Relaxed surfaces of RbMg4As2P (P4/mmm)

Miller indices refer to the conventional cell with roughly a = 4.4 Å, c = 10.5 Å. A slab's termination, or an adsorbate's site, needn't be the most stable one. Unless it was free, the lattice is the bulk crystal's, which may come from another functional.

A (001) slab (8 As, 16 Mg, 4 P and 4 Rb atoms), relaxed in r2SCAN+rVV10:
32
Lattice="6.2192 0 0 0 6.2192 0 0 0 36.5634" pbc="T T F"
Rb 0 0 8.38
As 3.11 0 10.121
As 0 3.11 10.121
Mg 1.573 1.573 11.481
Mg 4.646 1.573 11.481
Mg 1.573 4.646 11.481
Mg 4.646 4.646 11.481
P 0 0 13.097
P 3.11 3.11 13.122
Mg 1.553 1.553 14.735
Mg 4.666 1.553 14.735
Mg 1.553 4.666 14.735
Mg 4.666 4.666 14.735
As 3.11 0 16.103
As 0 3.11 16.103
Rb 0 0 18.283
Rb 3.11 3.11 18.28
As 3.11 0 20.46
As 0 3.11 20.46
Mg 1.557 1.557 21.828
Mg 4.662 1.557 21.828
Mg 1.557 4.662 21.828
Mg 4.662 4.662 21.828
P 0 0 23.441
P 3.11 3.11 23.467
Mg 1.537 1.537 25.082
Mg 4.682 1.537 25.082
Mg 1.537 4.682 25.082
Mg 4.682 4.682 25.082
As 3.11 0 26.443
As 0 3.11 26.443
Rb 3.11 3.11 28.183

A (001) slab (4 As, 8 Mg, 2 P and 2 Rb atoms), relaxed in r2SCAN+rVV10 with the first 8 atoms held:
16
Lattice="4.3976 0 0 0 4.3976 0 0 0 34.3878" pbc="T T F"
Mg 2.199 0 12.564
Mg 0 2.199 12.564
As 2.199 2.199 13.93
Rb 0 0 16.106
As 2.199 2.199 18.282
Mg 2.199 0 19.648
Mg 0 2.199 19.648
P 0 0 21.272
As 2.199 2.199 8.01
Mg 2.199 0 9.305
Mg 0 2.199 9.305
P 0 0 11.01
Mg 2.199 0 22.846
Mg 0 2.199 22.846
As 2.199 2.199 24.28
Rb 0 0 26.136
